Relaxed point defects in Bi14Te13S8 (R-3)

Each is one defect in a periodic cell, named by the atoms that it adds and removes. Nearby atoms may have rearranged, and its site needn't be the most stable one. Unless it was free, the lattice is the bulk crystal's, which may come from another functional.

Sn in place of one Bi atom (Bi27S16SnTe26, atomic moments summing to 0.7 μB), relaxed in HSE06:
70
Lattice="-11.2059 0 0 -5.603 -9.7046 0 -5.603 -3.2349 20.4549" pbc="T T T"
S -4.744 -5.544 0.033
S -8.032 -2.826 0.016
S -4.031 -1.352 0.022
Te -0.009 -0.012 0.004
Bi -10.405 -8.703 1.708
Bi -13.533 -6.055 1.701
Bi -9.676 -4.672 1.691
Bi -5.6 -3.241 1.796
Bi -6.398 -7.315 1.861
Bi -1.68 -1.898 1.869
Bi -8.726 -0.507 1.861
S -11.211 -6.461 3.053
Te -8.031 -9.188 3.544
Te -15.169 -7.86 3.546
Te -10.441 -2.339 3.539
Te -7.322 -4.982 3.562
Te -3.254 -3.828 3.582
Te -6.282 -0.881 3.577
Te -12.837 -8.327 6.671
Te -4.951 -5.647 6.691
Te -11.947 -4.143 6.684
Te -7.962 -2.665 6.652
Te -3.886 -1.509 6.662
Te -8.711 -7.023 6.752
S -16.81 -9.688 7.205
Bi -13.676 -5.963 8.333
Bi -10.41 -8.875 8.354
Bi -9.509 -4.599 8.377
Bi -5.605 -3.262 8.423
Bi -14.478 -10.137 8.517
Sn -6.361 -7.536 8.533
Bi -12.727 -1.805 8.525
S -12.07 -10.646 10.181
S -7.975 -9.254 10.214
S -15.33 -7.823 10.205
Te -11.213 -6.48 10.216
S -7.175 -5.152 10.208
S -14.377 -3.657 10.196
S -10.343 -2.307 10.247
Bi -9.663 -11.134 11.883
Bi -16.014 -5.473 11.917
Bi -7.921 -2.837 11.896
Bi -16.81 -9.713 12.018
Bi -12.895 -8.38 12.072
Bi -8.723 -6.968 12.069
Bi -12.004 -4.083 12.071
S -5.595 -3.217 13.246
Te -10.456 -8.815 13.733
Te -18.544 -11.456 13.777
Te -14.449 -10.299 13.788
Te -17.491 -7.348 13.796
Te -13.632 -5.961 13.75
Te -9.566 -4.616 13.759
Te -16.135 -12.07 16.877
Te -11.972 -10.611 16.923
Te -19.174 -9.132 16.887
Te -15.096 -7.97 16.892
Te -7.248 -5.097 16.913
Te -14.39 -3.764 16.919
S -11.202 -6.489 17.406
Bi -13.69 -12.445 18.592
Bi -20.741 -11.054 18.601
Bi -16.017 -5.638 18.598
Bi -16.814 -9.711 18.661
Bi -12.011 -4.247 18.747
Bi -12.741 -8.277 18.764
Bi -8.882 -6.895 18.762
S -18.385 -11.599 20.437
S -14.387 -10.123 20.439
S -17.675 -7.411 20.427

Sn in place of one Bi atom (Bi27S16SnTe26, charge -1), relaxed in HSE06:
70
Lattice="-11.2059 0 0 -5.603 -9.7046 0 -5.603 -3.2349 20.4549" pbc="T T T"
Te -5.602 -9.702 0.002
S -4.739 -5.535 0.032
S -8.029 -2.821 0.021
S -4.03 -1.342 0.023
Bi -10.403 -8.701 1.712
Bi -13.533 -6.043 1.701
Bi -9.665 -4.665 1.699
Bi -5.597 -3.235 1.804
Bi -6.397 -7.311 1.866
Bi -1.677 -1.895 1.866
Bi -8.728 -0.499 1.869
S -11.212 -6.455 3.048
Te -8.027 -9.185 3.547
Te -10.441 -2.335 3.543
Te -15.169 -7.846 3.552
Te -7.315 -4.976 3.575
Te -3.243 -3.812 3.583
Te -6.281 -0.874 3.584
Te -4.922 -5.587 6.636
Te -12.864 -8.334 6.69
Te -8.798 -6.999 6.66
Te -11.977 -4.146 6.705
Te -7.957 -2.667 6.654
Te -3.881 -1.493 6.665
S -16.797 -9.75 7.171
Bi -9.511 -4.621 8.344
Bi -10.391 -8.857 8.36
Bi -13.722 -5.979 8.351
Bi -5.603 -3.264 8.421
Bi -14.512 -10.123 8.528
Sn -6.407 -7.515 8.53
Bi -12.724 -1.799 8.529
S -12.059 -10.638 10.22
Te -11.207 -6.471 10.217
S -7.205 -5.04 10.243
S -14.397 -3.663 10.21
S -8.096 -9.344 10.27
S -15.163 -7.852 10.29
S -10.355 -2.293 10.266
Bi -9.672 -11.125 11.91
Bi -16.018 -5.45 11.927
Bi -7.912 -2.837 11.895
Bi -16.792 -9.699 12.001
Bi -12.902 -8.382 12.056
Bi -8.729 -6.981 12.066
Bi -12 -4.072 12.081
S -5.632 -3.255 13.292
Te -13.638 -5.945 13.749
Te -18.505 -11.446 13.782
Te -14.474 -10.254 13.802
Te -10.415 -8.802 13.76
Te -17.491 -7.338 13.79
Te -9.573 -4.629 13.762
Te -16.128 -12.064 16.877
Te -11.972 -10.602 16.915
Te -19.165 -9.125 16.882
Te -15.096 -7.959 16.891
Te -7.244 -5.09 16.909
Te -14.385 -3.754 16.912
S -11.2 -6.482 17.41
Bi -13.685 -12.439 18.591
Bi -20.738 -11.048 18.595
Bi -16.014 -5.629 18.594
Bi -16.813 -9.705 18.659
Bi -12.007 -4.237 18.747
Bi -12.745 -8.273 18.763
Bi -8.877 -6.893 18.759
S -18.382 -11.593 20.435
S -14.379 -10.119 20.44
S -17.671 -7.402 20.425

Ru in place of one Bi atom (Bi27RuS16Te26, charge -1), loosely relaxed in r2SCAN+rVV10:
70
Lattice="-11.2059 0 0 -5.603 -9.7046 0 -5.603 -3.2349 20.4549" pbc="T T T"
S -8.025 -2.823 0.001
Te -5.656 -9.473 0.161
S -5.024 -5.777 0.245
S -8.33 -6.919 0.274
Bi -10.352 -8.697 1.716
Ru -6.399 -7.331 1.701
Bi -13.583 -6.093 1.709
Bi -9.642 -4.713 1.687
Bi -5.597 -3.29 1.801
Bi -1.653 -1.892 1.89
Bi -8.698 -0.47 1.88
S -11.24 -6.488 3.068
Te -7.832 -8.951 3.287
Te -15.456 -7.776 3.304
Te -7.188 -5.313 3.304
Te -3.242 -3.822 3.607
Te -10.375 -2.36 3.564
Te -6.225 -0.86 3.617
Te -12.862 -8.311 6.595
Te -8.773 -7.003 6.61
Te -4.928 -5.607 6.575
Te -11.961 -4.143 6.636
Te -7.941 -2.685 6.566
Te -3.854 -1.481 6.597
S -16.802 -9.722 7.114
Bi -10.412 -8.869 8.323
Bi -13.694 -5.971 8.325
Bi -9.51 -4.581 8.331
Bi -5.595 -3.242 8.394
Bi -14.468 -10.133 8.481
Bi -6.402 -7.48 8.478
Bi -12.736 -1.808 8.507
S -12.077 -10.636 10.19
S -8.039 -9.293 10.235
S -15.227 -7.833 10.241
Te -11.208 -6.471 10.22
S -7.172 -5.118 10.193
S -14.374 -3.646 10.212
S -10.321 -2.298 10.252
Bi -9.67 -11.136 11.933
Bi -7.934 -2.813 11.939
Bi -16.802 -9.708 12.023
Bi -16.004 -5.461 11.955
Bi -12.894 -8.371 12.095
Bi -8.717 -6.975 12.104
Bi -12.002 -4.066 12.098
S -5.606 -3.226 13.326
Te -18.53 -11.444 13.829
Te -14.454 -10.279 13.845
Te -10.444 -8.801 13.808
Te -17.482 -7.339 13.845
Te -13.625 -5.944 13.811
Te -9.566 -4.623 13.817
Te -16.14 -12.033 16.87
Te -11.984 -10.601 16.879
Te -19.176 -9.103 16.869
Te -15.147 -7.905 16.941
Te -14.427 -3.767 16.915
Te -7.264 -5.072 16.979
S -11.186 -6.471 17.392
Bi -20.77 -11.071 18.637
Bi -16.897 -9.671 18.645
Bi -13.695 -12.377 18.661
Bi -16.022 -5.614 18.714
Bi -12.019 -4.244 18.743
Bi -12.71 -8.301 18.829
Bi -8.871 -6.828 18.784
S -18.458 -11.586 20.399
S -17.685 -7.357 20.372
S -9.587 -4.563 20.438

Ru in place of one Bi atom (Bi27RuS16Te26, charge +1, atomic moments summing to 1.7 μB), loosely relaxed in r2SCAN+rVV10:
70
Lattice="-11.2059 0 0 -5.603 -9.7046 0 -5.603 -3.2349 20.4549" pbc="T T T"
S -8.045 -2.834 0.02
S -4.011 -1.357 0.011
Te -5.678 -9.497 0.162
S -8.345 -6.921 0.238
S -5.053 -5.806 0.278
Bi -10.383 -8.686 1.716
Ru -6.387 -7.315 1.66
Bi -13.556 -6.078 1.711
Bi -9.651 -4.684 1.698
Bi -5.599 -3.27 1.816
Bi -1.646 -1.916 1.91
Bi -8.71 -0.491 1.89
S -11.25 -6.483 3.073
Te -7.829 -8.948 3.325
Te -15.464 -7.778 3.328
Te -7.212 -5.308 3.342
Te -3.249 -3.838 3.607
Te -10.381 -2.375 3.589
Te -6.227 -0.854 3.615
Te -12.854 -8.306 6.607
Te -8.77 -7.002 6.63
Te -4.923 -5.605 6.598
Te -11.957 -4.138 6.645
Te -7.929 -2.677 6.575
Te -3.845 -1.476 6.606
S -16.795 -9.715 7.112
Bi -10.407 -8.87 8.335
Bi -13.686 -5.962 8.333
Bi -9.503 -4.577 8.334
Bi -5.584 -3.235 8.406
Bi -14.464 -10.123 8.486
Bi -6.398 -7.485 8.489
Bi -12.716 -1.801 8.51
S -12.063 -10.634 10.187
S -8.022 -9.285 10.234
S -15.219 -7.832 10.241
Te -11.199 -6.466 10.219
S -7.17 -5.103 10.196
S -14.374 -3.648 10.212
S -10.321 -2.291 10.25
Bi -9.672 -11.13 11.93
Bi -15.994 -5.446 11.949
Bi -7.925 -2.815 11.931
Bi -16.798 -9.7 12.02
Bi -12.892 -8.366 12.089
Bi -8.711 -6.97 12.099
Bi -11.995 -4.06 12.089
S -5.6 -3.218 13.323
Te -18.524 -11.442 13.822
Te -14.447 -10.276 13.84
Te -10.439 -8.794 13.8
Te -17.475 -7.333 13.843
Te -13.617 -5.938 13.802
Te -9.56 -4.615 13.808
Te -16.143 -12.047 16.857
Te -11.979 -10.611 16.86
Te -19.192 -9.127 16.871
Te -15.133 -7.922 16.921
Te -14.436 -3.758 16.893
Te -7.269 -5.086 16.951
S -11.217 -6.476 17.38
Bi -13.7 -12.388 18.622
Bi -20.77 -11.086 18.592
Bi -16.9 -9.705 18.631
Bi -16.009 -5.632 18.675
Bi -12.019 -4.245 18.745
Bi -12.732 -8.298 18.788
Bi -8.88 -6.809 18.761
S -18.422 -11.598 20.424
S -17.724 -7.331 20.421

Ru in place of one Bi atom (Bi27RuS16Te26, charge +3, atomic moments summing to 1.7 μB), loosely relaxed in r2SCAN+rVV10:
70
Lattice="-11.2059 0 0 -5.603 -9.7046 0 -5.603 -3.2349 20.4549" pbc="T T T"
Bi -13.589 -5.999 1.623
Bi -9.723 -4.612 1.642
Bi -10.453 -8.64 1.652
Bi -5.655 -3.187 1.738
Bi -6.458 -7.248 1.827
Bi -1.731 -1.857 1.823
Bi -8.773 -0.445 1.822
S -11.267 -6.403 3.003
Te -8.098 -9.139 3.512
Te -15.192 -7.797 3.517
Te -10.487 -2.288 3.516
Te -7.389 -4.931 3.554
Te -3.287 -3.797 3.554
Te -6.32 -0.82 3.558
Te -12.854 -8.379 6.735
Te -8.699 -7.052 6.721
Te -4.9 -5.658 6.68
Te -11.913 -4.142 6.704
Te -7.948 -2.653 6.699
Te -3.804 -1.523 6.698
S -16.732 -9.756 7.238
Bi -13.625 -5.915 8.343
Bi -10.439 -8.931 8.357
Bi -9.426 -4.669 8.372
Bi -5.561 -3.277 8.492
Bi -6.335 -7.539 8.639
Bi -12.668 -1.816 8.646
Bi -14.476 -10.182 8.666
S -11.954 -10.676 10.284
Te -11.169 -6.495 10.283
S -7.137 -5.134 10.264
S -14.358 -3.712 10.287
S -7.595 -9.404 10.607
S -10.484 -2.005 10.631
S -15.452 -8.194 10.655
Bi -9.645 -11.177 12.007
Bi -15.938 -5.527 12.036
Bi -7.869 -2.866 12.026
Ru -16.787 -9.769 12.106
Bi -12.881 -8.401 12.189
Bi -8.689 -7.07 12.155
Bi -11.934 -4.105 12.198
S -5.565 -3.275 13.403
Te -18.27 -11.297 13.69
Te -14.685 -10.27 13.687
Te -17.377 -7.702 13.692
Te -10.417 -8.875 13.877
Te -13.594 -5.989 13.904
Te -9.474 -4.706 13.869
Te -16.168 -12.001 16.698
Te -19.199 -9.098 16.744
Te -15.152 -7.914 16.728
Te -12.016 -10.554 16.771
Te -7.285 -5.043 16.788
Te -14.428 -3.707 16.777
S -11.238 -6.438 17.246
Bi -13.735 -12.366 18.462
Bi -20.767 -11.019 18.478
Bi -16.844 -9.671 18.545
Bi -16.057 -5.608 18.479
Bi -12.746 -8.22 18.647
Bi -12.066 -4.22 18.624
Bi -8.931 -6.825 18.668
S -18.446 -11.539 20.323
S -17.704 -7.349 20.324
Te -11.265 -12.898 20.383
S -14.41 -10.08 20.361
S -10.444 -8.71 20.396
S -13.63 -5.985 20.365
S -9.675 -4.598 20.382

Ru in place of one Bi atom (Bi27RuS16Te26, atomic moments summing to 0.9 μB), loosely relaxed in r2SCAN+rVV10:
70
Lattice="-11.2059 0 0 -5.603 -9.7046 0 -5.603 -3.2349 20.4549" pbc="T T T"
S -8.04 -2.828 0.006
Te -5.661 -9.479 0.142
S -8.336 -6.914 0.255
S -5.027 -5.792 0.258
Bi -10.382 -8.69 1.719
Ru -6.412 -7.314 1.673
Bi -13.575 -6.074 1.716
Bi -9.652 -4.686 1.7
Bi -5.592 -3.273 1.805
Bi -1.647 -1.9 1.885
Bi -8.715 -0.487 1.878
S -11.249 -6.478 3.074
Te -7.832 -8.957 3.311
Te -15.464 -7.79 3.329
Te -7.206 -5.289 3.317
Te -3.244 -3.821 3.613
Te -10.385 -2.364 3.584
Te -6.229 -0.847 3.614
Te -12.86 -8.311 6.605
Te -8.775 -7.003 6.621
Te -4.929 -5.606 6.593
Te -11.961 -4.142 6.642
Te -7.934 -2.682 6.575
Te -3.853 -1.48 6.606
S -16.801 -9.721 7.113
Bi -10.41 -8.87 8.333
Bi -13.692 -5.969 8.335
Bi -9.508 -4.581 8.336
Bi -5.592 -3.24 8.406
Bi -14.469 -10.13 8.486
Bi -6.403 -7.485 8.486
Bi -12.727 -1.806 8.51
S -12.073 -10.637 10.19
S -8.033 -9.293 10.237
S -15.225 -7.835 10.241
Te -11.202 -6.47 10.221
S -7.173 -5.113 10.195
S -14.373 -3.646 10.211
S -10.322 -2.297 10.253
Bi -9.673 -11.136 11.932
Bi -7.93 -2.817 11.937
Bi -16.801 -9.708 12.021
Bi -16 -5.455 11.951
Bi -12.893 -8.37 12.09
Bi -8.714 -6.974 12.101
Bi -12 -4.065 12.092
S -5.604 -3.225 13.327
Te -18.529 -11.446 13.826
Te -14.452 -10.279 13.844
Te -10.44 -8.798 13.804
Te -17.473 -7.337 13.842
Te -13.623 -5.943 13.806
Te -9.566 -4.623 13.814
Te -16.144 -12.043 16.857
Te -11.97 -10.6 16.875
Te -19.171 -9.108 16.858
Te -15.114 -7.912 16.938
Te -14.432 -3.775 16.912
Te -7.259 -5.08 16.96
S -11.207 -6.479 17.382
Bi -13.698 -12.391 18.635
Bi -20.761 -11.076 18.617
Bi -16.896 -9.688 18.627
Bi -16.01 -5.619 18.699
Bi -12.012 -4.242 18.743
Bi -12.709 -8.293 18.807
Bi -8.866 -6.824 18.759
S -18.416 -11.597 20.424
S -17.724 -7.374 20.393
S -9.591 -4.555 20.44

Ru in place of one Bi atom (Bi27RuS16Te26, charge +2, atomic moments summing to 2.4 μB), loosely relaxed in r2SCAN+rVV10:
70
Lattice="-11.2059 0 0 -5.603 -9.7046 0 -5.603 -3.2349 20.4549" pbc="T T T"
S -8.07 -2.819 0.027
S -4.014 -1.364 0.02
Te -5.697 -9.472 0.152
S -8.35 -6.95 0.231
S -5.082 -5.802 0.283
Bi -10.387 -8.691 1.72
Ru -6.412 -7.306 1.664
Bi -13.556 -6.081 1.7
Bi -9.661 -4.694 1.709
Bi -5.576 -3.277 1.823
Bi -1.653 -1.904 1.902
Bi -8.712 -0.491 1.883
S -11.268 -6.486 3.072
Te -7.841 -8.962 3.335
Te -15.464 -7.782 3.325
Te -7.195 -5.304 3.364
Te -3.236 -3.831 3.611
Te -10.382 -2.391 3.58
Te -6.257 -0.867 3.607
Te -12.848 -8.309 6.611
Te -8.761 -7 6.628
Te -4.912 -5.61 6.578
Te -11.951 -4.133 6.643
Te -7.93 -2.673 6.579
Te -3.848 -1.469 6.6
S -16.788 -9.717 7.114
Bi -10.404 -8.875 8.334
Bi -13.673 -5.962 8.325
Bi -9.496 -4.581 8.335
Bi -5.576 -3.238 8.4
Bi -14.465 -10.122 8.497
Bi -6.392 -7.491 8.489
Bi -12.711 -1.796 8.514
S -12.046 -10.647 10.185
S -8.009 -9.281 10.24
Te -11.202 -6.464 10.224
S -7.168 -5.098 10.199
S -14.376 -3.644 10.218
S -15.218 -7.837 10.25
S -10.333 -2.288 10.253
Bi -9.677 -11.131 11.939
Bi -7.92 -2.816 11.934
Bi -16.796 -9.702 12.031
Bi -15.993 -5.439 11.954
Bi -12.893 -8.361 12.108
Bi -8.711 -6.971 12.109
Bi -11.995 -4.054 12.103
S -5.602 -3.216 13.334
Te -18.524 -11.443 13.838
Te -14.443 -10.279 13.849
Te -10.436 -8.792 13.813
Te -13.621 -5.937 13.811
Te -9.555 -4.615 13.809
Te -17.477 -7.33 13.85
Te -16.147 -12.06 16.841
Te -19.194 -9.12 16.848
Te -11.995 -10.597 16.855
Te -15.133 -7.919 16.898
Te -7.278 -5.085 16.943
Te -14.426 -3.749 16.887
S -11.204 -6.49 17.39
Bi -13.707 -12.389 18.592
Bi -20.765 -11.074 18.574
Bi -16.903 -9.7 18.604
Bi -16 -5.638 18.659
Bi -12.02 -4.243 18.749
Bi -12.73 -8.293 18.783
Bi -8.874 -6.809 18.759
S -18.425 -11.599 20.416
S -17.675 -7.337 20.43

Ru in place of one Bi atom (Bi27RuS16Te26, charge +2, atomic moments summing to 2.4 μB), loosely relaxed in HSE06:
70
Lattice="-11.2059 0 0 -5.603 -9.7046 0 -5.603 -3.2349 20.4549" pbc="T T T"
S -8.074 -2.824 0.015
S -4.012 -1.373 0.028
Te -5.697 -9.465 0.158
S -8.365 -6.952 0.243
S -5.065 -5.798 0.295
Ru -6.395 -7.288 1.612
Bi -10.372 -8.702 1.724
Bi -13.55 -6.098 1.702
Bi -9.651 -4.687 1.693
Bi -5.594 -3.277 1.83
Bi -1.647 -1.897 1.892
Bi -8.728 -0.489 1.861
S -11.251 -6.491 3.027
Te -7.801 -8.931 3.269
Te -15.493 -7.797 3.263
Te -7.195 -5.342 3.305
Te -10.387 -2.382 3.545
Te -3.249 -3.832 3.573
Te -6.268 -0.871 3.576
Te -4.899 -5.595 6.613
Te -7.938 -2.663 6.631
Te -3.871 -1.479 6.641
Te -12.839 -8.322 6.656
Te -8.755 -6.994 6.67
Te -11.957 -4.122 6.669
S -16.794 -9.717 7.161
Bi -10.405 -8.872 8.338
Bi -13.658 -5.965 8.326
Bi -9.506 -4.587 8.34
Bi -5.578 -3.24 8.408
Bi -14.474 -10.123 8.523
Bi -6.385 -7.491 8.498
Bi -12.725 -1.79 8.528
S -12.045 -10.642 10.173
S -8.01 -9.274 10.227
S -15.21 -7.841 10.245
Te -11.204 -6.467 10.223
S -7.177 -5.09 10.191
S -14.375 -3.649 10.215
S -10.332 -2.293 10.249
Bi -9.666 -11.137 11.917
Bi -16 -5.441 11.934
Bi -7.914 -2.808 11.908
Bi -16.799 -9.698 12.019
Bi -12.884 -8.355 12.101
Bi -8.717 -6.964 12.097
Bi -11.993 -4.053 12.091
S -5.597 -3.218 13.28
Te -18.515 -11.443 13.798
Te -14.45 -10.275 13.807
Te -10.424 -8.798 13.768
Te -17.484 -7.337 13.807
Te -13.629 -5.937 13.763
Te -9.547 -4.6 13.76
Te -16.143 -12.046 16.887
Te -11.993 -10.591 16.9
Te -19.196 -9.121 16.892
Te -14.416 -3.757 16.94
Te -15.146 -7.918 16.962
Te -7.275 -5.091 16.981
S -11.204 -6.497 17.458
Bi -13.693 -12.392 18.608
Bi -20.772 -11.089 18.583
Bi -16.922 -9.706 18.616
Bi -16.008 -5.636 18.687
Bi -12.737 -8.299 18.812
Bi -8.861 -6.798 18.782
Bi -12.013 -4.24 18.767
S -18.429 -11.6 20.428
S -17.68 -7.34 20.44

Ru in place of one Bi atom (Bi27RuS16Te26, charge +1, atomic moments summing to 1.7 μB), loosely relaxed in HSE06:
70
Lattice="-11.2059 0 0 -5.603 -9.7046 0 -5.603 -3.2349 20.4549" pbc="T T T"
S -8.053 -2.835 0.016
S -4.015 -1.364 0.012
Te -5.683 -9.483 0.161
S -8.361 -6.93 0.221
S -5.044 -5.81 0.282
Ru -6.381 -7.301 1.59
Bi -10.376 -8.698 1.717
Bi -13.55 -6.084 1.711
Bi -9.635 -4.684 1.688
Bi -5.6 -3.268 1.825
Bi -1.646 -1.908 1.893
Bi -8.728 -0.483 1.87
S -11.243 -6.488 3.026
Te -7.795 -8.916 3.257
Te -15.496 -7.788 3.268
Te -7.198 -5.336 3.287
Te -10.388 -2.372 3.546
Te -3.251 -3.836 3.577
Te -6.242 -0.858 3.577
Te -4.916 -5.599 6.639
Te -7.937 -2.664 6.63
Te -12.839 -8.314 6.663
Te -8.768 -6.994 6.682
Te -11.963 -4.132 6.689
Te -3.866 -1.488 6.651
S -16.8 -9.715 7.163
Bi -13.679 -5.967 8.349
Bi -10.403 -8.868 8.351
Bi -9.509 -4.575 8.351
Bi -5.59 -3.238 8.416
Bi -14.47 -10.121 8.513
Bi -6.395 -7.484 8.51
Bi -12.727 -1.795 8.528
S -12.064 -10.634 10.186
S -8.023 -9.283 10.234
S -15.215 -7.84 10.242
Te -11.197 -6.467 10.219
S -7.173 -5.098 10.196
S -14.374 -3.651 10.21
S -10.323 -2.29 10.253
Bi -9.664 -11.138 11.911
Bi -15.996 -5.448 11.931
Bi -7.92 -2.812 11.908
Bi -16.796 -9.7 12.011
Bi -12.883 -8.366 12.076
Bi -8.715 -6.967 12.086
Bi -11.994 -4.063 12.073
S -5.596 -3.222 13.275
Te -18.517 -11.444 13.782
Te -14.45 -10.276 13.797
Te -10.429 -8.8 13.753
Te -17.477 -7.338 13.8
Te -13.619 -5.938 13.752
Te -9.558 -4.609 13.755
Te -16.136 -12.038 16.901
Te -11.987 -10.604 16.909
Te -19.19 -9.132 16.903
Te -14.429 -3.763 16.94
Te -15.143 -7.918 16.974
Te -7.265 -5.091 16.984
S -11.213 -6.48 17.441
Bi -13.69 -12.398 18.628
Bi -20.77 -11.095 18.598
Bi -16.919 -9.707 18.64
Bi -16.01 -5.632 18.69
Bi -12.738 -8.292 18.808
Bi -8.865 -6.8 18.782
Bi -12.011 -4.242 18.76
S -18.42 -11.598 20.432
S -17.723 -7.328 20.432

Ru in place of one Bi atom (Bi27RuS16Te26, atomic moments summing to 0.9 μB), relaxed in HSE06:
70
Lattice="-11.2059 0 0 -5.603 -9.7046 0 -5.603 -3.2349 20.4549" pbc="T T T"
S -8.048 -2.828 0.005
Te -5.666 -9.47 0.141
S -8.356 -6.924 0.237
S -5.015 -5.786 0.257
Ru -6.411 -7.307 1.615
Bi -10.37 -8.704 1.726
Bi -13.573 -6.082 1.71
Bi -9.632 -4.693 1.692
Bi -5.597 -3.283 1.807
Bi -1.65 -1.887 1.876
Bi -8.73 -0.47 1.865
S -11.237 -6.483 3.029
Te -7.799 -8.94 3.258
Te -15.497 -7.795 3.272
Te -7.187 -5.313 3.271
Te -10.393 -2.359 3.535
Te -3.251 -3.816 3.579
Te -6.246 -0.856 3.578
Te -4.922 -5.602 6.635
Te -7.942 -2.671 6.629
Te -3.871 -1.493 6.65
Te -12.846 -8.317 6.66
Te -8.774 -6.995 6.676
Te -11.968 -4.138 6.684
S -16.804 -9.719 7.167
Bi -10.408 -8.868 8.347
Bi -13.684 -5.973 8.349
Bi -9.517 -4.579 8.351
Bi -5.597 -3.243 8.414
Bi -14.473 -10.128 8.513
Bi -6.4 -7.483 8.506
Bi -12.738 -1.802 8.528
S -12.072 -10.636 10.187
S -8.033 -9.29 10.233
S -15.219 -7.84 10.24
Te -11.203 -6.472 10.218
S -7.176 -5.106 10.192
S -14.373 -3.648 10.21
S -10.325 -2.295 10.254
Bi -9.662 -11.14 11.91
Bi -16.002 -5.458 11.93
Bi -7.927 -2.813 11.91
Bi -16.799 -9.705 12.009
Bi -12.884 -8.371 12.076
Bi -8.719 -6.969 12.085
Bi -11.999 -4.069 12.075
S -5.6 -3.227 13.27
Te -18.519 -11.446 13.783
Te -14.455 -10.28 13.797
Te -10.431 -8.801 13.755
Te -17.48 -7.341 13.796
Te -13.625 -5.945 13.753
Te -9.563 -4.615 13.759
Te -16.139 -12.036 16.903
Te -11.976 -10.594 16.926
Te -19.166 -9.11 16.892
Te -15.133 -7.915 16.987
Te -7.256 -5.084 16.997
Te -14.427 -3.769 16.962
S -11.201 -6.48 17.44
Bi -13.69 -12.4 18.647
Bi -20.766 -11.077 18.631
Bi -16.915 -9.688 18.641
Bi -16.006 -5.625 18.711
Bi -12.712 -8.292 18.829
Bi -8.852 -6.819 18.781
Bi -12.006 -4.24 18.76
S -18.421 -11.595 20.432
S -17.721 -7.369 20.401
S -9.589 -4.563 20.439

Ru in place of one Bi atom (Bi27RuS16Te26, charge -1), relaxed in HSE06:
70
Lattice="-11.2059 0 0 -5.603 -9.7046 0 -5.603 -3.2349 20.4549" pbc="T T T"
S -8.032 -2.831 0.002
Te -5.662 -9.466 0.16
S -5.017 -5.765 0.236
S -8.352 -6.919 0.254
Bi -10.338 -8.707 1.722
Ru -6.397 -7.331 1.654
Bi -13.584 -6.099 1.7
Bi -9.626 -4.72 1.686
Bi -5.606 -3.304 1.807
Bi -1.652 -1.88 1.884
Bi -8.71 -0.458 1.876
S -11.229 -6.494 3.029
Te -7.809 -8.944 3.241
Te -15.47 -7.781 3.252
Te -7.175 -5.338 3.263
Te -10.389 -2.354 3.529
Te -3.251 -3.822 3.575
Te -6.234 -0.864 3.584
Te -4.923 -5.603 6.622
Te -7.946 -2.67 6.624
Te -3.874 -1.493 6.641
Te -12.847 -8.319 6.651
Te -8.775 -6.995 6.664
Te -11.969 -4.136 6.678
S -16.806 -9.72 7.168
Bi -10.41 -8.866 8.339
Bi -13.684 -5.977 8.34
Bi -9.518 -4.581 8.346
Bi -5.599 -3.245 8.404
Bi -14.473 -10.131 8.509
Bi -6.4 -7.478 8.499
Bi -12.747 -1.803 8.525
S -12.077 -10.636 10.185
S -8.039 -9.292 10.231
S -15.223 -7.838 10.238
Te -11.206 -6.471 10.216
S -7.175 -5.112 10.189
S -14.372 -3.646 10.209
S -10.324 -2.297 10.253
Bi -9.659 -11.139 11.908
Bi -16.007 -5.463 11.929
Bi -7.932 -2.809 11.909
Bi -16.8 -9.705 12.01
Bi -12.884 -8.371 12.078
Bi -8.722 -6.969 12.086
Bi -12.002 -4.072 12.079
S -5.601 -3.228 13.264
Te -18.521 -11.445 13.783
Te -14.457 -10.28 13.797
Te -10.434 -8.803 13.756
Te -17.484 -7.343 13.798
Te -13.628 -5.949 13.758
Te -9.565 -4.615 13.761
Te -16.136 -12.026 16.917
Te -11.993 -10.599 16.929
Te -19.173 -9.105 16.898
Te -15.16 -7.906 16.989
Te -7.261 -5.072 17.018
Te -14.416 -3.761 16.962
S -11.182 -6.47 17.445
Bi -16.918 -9.666 18.649
Bi -13.687 -12.382 18.676
Bi -20.772 -11.072 18.651
Bi -16.018 -5.623 18.727
Bi -8.859 -6.821 18.799
Bi -12.013 -4.244 18.759
Bi -12.706 -8.305 18.86
S -18.47 -11.581 20.403
S -17.678 -7.349 20.367
S -9.581 -4.569 20.438
